Relaxed structures: GaAs/AlAs on In0.432Ga0.568As(110)

Each layer is strained to the substrate's lattice, and an alloy is one quasirandom cell.

Bulk GaAs, strained in its (110) plane (GaAs), relaxed in r2SCAN+rVV10:
{"group": "Imm2", "cell": {"a": 3.937, "b": 4.129, "c": 5.839}, "sites": [["As", "2b", 0, 0.5, 0.4974], ["Ga", "2a", 0, 0, 0.2526]]}

Bulk AlAs, strained in its (110) plane (AlAs), relaxed in r2SCAN+rVV10:
{"group": "Imm2", "cell": {"a": 3.944, "b": 4.129, "c": 5.839}, "sites": [["Al", "2a", 0, 0, 0.2528], ["As", "2b", 0, 0.5, 0.4972]]}

A superlattice of the two layers (8 Al, 16 As and 8 Ga atoms), relaxed in r2SCAN:
32
Lattice="4.1288 0 0 0 5.839 0 0 0 31.5236" pbc="T T T"
As 2.064 4.394 0.973
Ga 0 5.826 0.979
As 0 1.477 2.949
Ga 2.064 2.909 2.948
As 2.064 4.395 4.92
Ga 0 5.827 4.919
As 0 1.476 6.89
Ga 2.064 2.907 6.89
As 2.064 4.396 8.861
Ga 0 5.827 8.861
As 0 1.477 10.83
Ga 2.064 2.908 10.832
As 2.064 4.398 12.801
Ga 0 5.829 12.802
As 0 1.476 14.775
Ga 2.064 2.908 14.769
As 2.064 4.397 16.745
Al 0 5.82 16.74
As 0 1.475 18.709
Al 2.064 2.899 18.709
As 2.064 4.394 20.679
Al 0 5.82 20.679
As 0 1.474 22.649
Al 2.064 2.9 22.649
As 2.064 4.393 24.619
Al 0 5.819 24.619
As 0 1.474 26.59
Al 2.064 2.9 26.589
As 2.064 4.393 28.56
Al 0 5.818 28.56
As 0 1.476 30.525
Al 2.064 2.9 30.53
